Relaxed structures: MoTeS on PtSeTe

In the stack, the two sheets are strained by up to about 3% to share a cell.

The stack (Mo4Pt3S4Se3Te7), relaxed in r2SCAN+rVV10:
21
Lattice="6.6728 0 0 3.3364 5.7788 0 0 0 23.5685" pbc="T T F"
Se 5.564 1.926 7.01
Se 8.896 3.855 7.01
Se 5.56 5.777 7.01
Pt 0 0 8.315
Pt 3.337 1.926 8.306
Pt 6.673 3.853 8.314
Te 4.443 0.006 9.718
Te 1.122 1.925 9.713
Te 4.445 3.847 9.72
S 3.645 2.094 13.196
S 6.976 2.099 13.211
S 5.318 4.989 13.201
S 8.655 4.981 13.204
Mo 0.311 0.17 14.678
Mo 3.648 0.17 14.678
Mo 1.978 3.058 14.678
Mo 5.312 3.061 14.678
Te 3.646 2.096 16.575
Te 6.983 2.096 16.576
Te 5.315 4.986 16.575
Te 8.651 4.986 16.576
